Relaxed structures from a DFT study of ring-C6 adsorbed on Al/Sc-terminated Al3Sc(111)

They can include metastable forms and reference structures, such as a clean host or a free molecule. Learned potentials proposed many of the starting structures, and made any amorphous part.

A slab (Al48C6Sc16), relaxed in rev-vdW-DF2 with the first 32 atoms held:
70
Lattice="11.5808 0 0 -5.7904 10.0292 0 0 0 22.5" pbc="T T F"
Sc 0 0 6
Al 2.895 0 6
Sc 5.79 0 6
Al 8.686 0 6
Al -1.448 2.507 6
Al 1.448 2.507 6
Al 4.343 2.507 6
Al 7.238 2.507 6
Sc -2.895 5.015 6
Al 0 5.015 6
Sc 2.895 5.015 6
Al 5.79 5.015 6
Al -4.343 7.522 6
Al -1.448 7.522 6
Al 1.448 7.522 6
Al 4.343 7.522 6
Al 1.448 0.836 8.364
Al 4.343 0.836 8.364
Al 7.238 0.836 8.364
Al 10.133 0.836 8.364
Sc 0 3.343 8.364
Al 2.895 3.343 8.364
Sc 5.79 3.343 8.364
Al 8.686 3.343 8.364
Al -1.448 5.85 8.364
Al 1.448 5.85 8.364
Al 4.343 5.85 8.364
Al 7.238 5.85 8.364
Sc -2.895 8.358 8.364
Al 0 8.358 8.364
Sc 2.895 8.358 8.364
Al 5.79 8.358 8.364
Al -0.004 1.794 10.725
Al -1.439 4.184 10.724
Al 1.426 4.182 10.729
Al 4.365 4.166 10.749
Al -2.891 6.7 10.732
Al 2.881 6.703 10.729
Al -4.248 9.139 10.713
Al 4.235 9.136 10.725
Al -1.458 9.183 10.732
Al 1.447 9.183 10.724
Sc 2.881 1.668 10.802
Al 5.786 1.704 10.76
Sc 8.692 1.667 10.803
Al 7.207 4.166 10.76
Sc -0.004 6.688 10.763
Sc 5.787 6.7 10.803
Sc -5.787 10.027 12.767
Sc -2.887 5.015 13.013
Sc 2.89 5.018 13.004
Sc 0.003 10.022 13.013
Al 0.003 4.983 13.207
Al -1.472 7.536 13.196
Al 1.477 7.535 13.207
Al 4.386 2.536 13.264
Al 7.199 2.53 13.251
Al 5.787 4.963 13.264
Al 3.047 0.006 13.406
Al -1.515 2.633 13.389
Al 1.529 2.643 13.418
Al 4.266 7.383 13.418
Al 7.308 7.387 13.406
Al 2.753 10.025 13.388
C -0.718 1.246 14.614
C 0.72 1.248 14.623
C -5.07 8.784 14.618
C 5.069 8.781 14.623
C -4.352 10.027 14.618
C 4.353 10.027 14.613

A slab (Al48C6Sc16), relaxed in rev-vdW-DF2 with the first 32 atoms held:
70
Lattice="11.5808 0 0 -5.7904 10.0292 0 0 0 22.5" pbc="T T F"
Sc 0 0 6
Al 2.895 0 6
Sc 5.79 0 6
Al 8.686 0 6
Al -1.448 2.507 6
Al 1.448 2.507 6
Al 4.343 2.507 6
Al 7.238 2.507 6
Sc -2.895 5.015 6
Al 0 5.015 6
Sc 2.895 5.015 6
Al 5.79 5.015 6
Al -4.343 7.522 6
Al -1.448 7.522 6
Al 1.448 7.522 6
Al 4.343 7.522 6
Al 1.448 0.836 8.364
Al 4.343 0.836 8.364
Al 7.238 0.836 8.364
Al 10.133 0.836 8.364
Sc 0 3.343 8.364
Al 2.895 3.343 8.364
Sc 5.79 3.343 8.364
Al 8.686 3.343 8.364
Al -1.448 5.85 8.364
Al 1.448 5.85 8.364
Al 4.343 5.85 8.364
Al 7.238 5.85 8.364
Sc -2.895 8.358 8.364
Al 0 8.358 8.364
Sc 2.895 8.358 8.364
Al 5.79 8.358 8.364
Al -0.037 1.644 10.703
Sc 2.923 1.656 10.73
Al 5.804 1.683 10.726
Al 1.453 4.225 10.703
Sc 5.794 6.685 10.688
Al -1.45 9.176 10.726
Al 1.481 9.175 10.747
Sc 8.681 1.667 10.758
Al -1.408 4.157 10.839
Al 4.363 4.168 10.812
Al 7.198 4.162 10.76
Al -2.9 6.729 10.76
Sc 0.002 6.692 10.757
Al 2.905 6.717 10.776
Al -4.323 9.182 10.813
Al 4.321 9.17 10.776
Al 1.434 2.515 12.82
Sc 5.781 0.006 13.008
Sc 8.564 5.086 13.03
Sc 11.489 0.062 13.167
Sc 2.797 5.062 13.167
Al 5.719 5.065 13.199
Al 1.453 7.607 13.188
Al 4.286 7.555 13.236
Al 7.16 7.56 13.199
Al 2.824 9.982 13.189
Al 4.473 2.537 13.329
Al 7.15 2.567 13.268
Al -1.543 7.57 13.268
Al -2.855 9.905 13.328
Al 9.861 2.61 13.358
Al -0.224 5.201 13.358
C 0.006 2.479 14.464
C 0.752 3.772 14.464
C 2.121 1.272 14.594
C 2.855 2.545 14.594
C 0.72 1.289 14.787
C 2.139 3.749 14.788
